Relaxed point defects in HgBrCl (Pnma)

Each is one defect in a periodic cell, named by the atoms that it adds and removes. Nearby atoms may have rearranged, and its site needn't be the most stable one. Unless it was free, the lattice is the bulk crystal's, which may come from another functional.

One Hg vacancy (Br24Cl24Hg23), relaxed in r2SCAN+rVV10:
71
Lattice="0 12.6746 0 13.4458 12.6746 0 0 -6.3373 -12.2007" pbc="T T T"
Hg 1.959 1.584 -12.004
Br 10.893 7.922 -12.013
Br 10.633 14.259 -11.913
Cl 6.453 4.718 -11.486
Cl 6.453 11.126 -11.486
Cl 2.28 7.922 -11.103
Cl 13.139 11.141 -11.007
Cl 13.139 17.377 -11.007
Hg 8.806 7.922 -10.71
Br 4.019 1.584 -10.642
Br 4.407 7.922 -10.593
Hg 8.633 14.259 -10.497
Hg 4.657 4.683 -10.007
Hg 4.657 11.161 -10.007
Br 9.391 4.803 -9.859
Br 9.391 11.04 -9.859
Cl 0.297 1.584 -9.465
Cl 6.898 7.922 -9.345
Cl 13.082 7.922 -9.209
Cl 6.932 14.259 -8.921
Br 2.639 -1.569 -8.613
Br 2.639 4.737 -8.613
Hg 11.433 11.015 -8.49
Hg 11.433 17.503 -8.49
Hg 2.064 1.584 -7.952
Hg 1.538 7.922 -7.898
Br 10.778 14.259 -7.895
Br 10.333 7.922 -7.743
Cl 6.433 4.918 -7.441
Cl 6.433 10.926 -7.441
Cl 13.149 11.055 -6.921
Cl 13.149 17.462 -6.921
Br 3.684 7.922 -6.715
Br 4.087 1.584 -6.55
Hg 8.779 14.259 -6.473
Hg 8.306 7.922 -6.405
Hg 4.679 4.857 -5.918
Hg 4.679 10.986 -5.918
Br 9.39 11.11 -5.768
Br 9.39 17.408 -5.768
Cl 0.344 1.584 -5.417
Cl 0.018 7.922 -5.252
Cl 6.546 7.922 -4.913
Cl 7.038 14.259 -4.928
Br 2.65 4.769 -4.542
Br 2.65 11.074 -4.542
Hg 11.421 11.123 -4.386
Hg 11.421 17.395 -4.386
Hg 2.139 1.584 -3.951
Hg 1.849 7.922 -3.824
Br 10.819 14.259 -3.812
Br 10.525 20.596 -3.782
Cl 6.431 4.727 -3.379
Cl 6.431 11.116 -3.379
Cl 13.156 11.211 -2.831
Cl 13.156 17.307 -2.831
Br 3.933 7.922 -2.54
Hg 8.748 14.259 -2.489
Hg 8.538 7.922 -2.369
Br 4.005 14.259 -2.397
Hg 4.689 4.787 -1.842
Hg 4.689 11.056 -1.842
Br 9.36 11.095 -1.718
Br 9.36 17.423 -1.718
Cl 0.169 7.922 -1.303
Cl 7.035 14.259 -0.914
Cl 6.812 7.922 -0.831
Br 2.688 4.81 -0.442
Br 2.688 11.033 -0.442
Hg 11.385 11.035 -0.329
Hg 11.385 17.483 -0.329
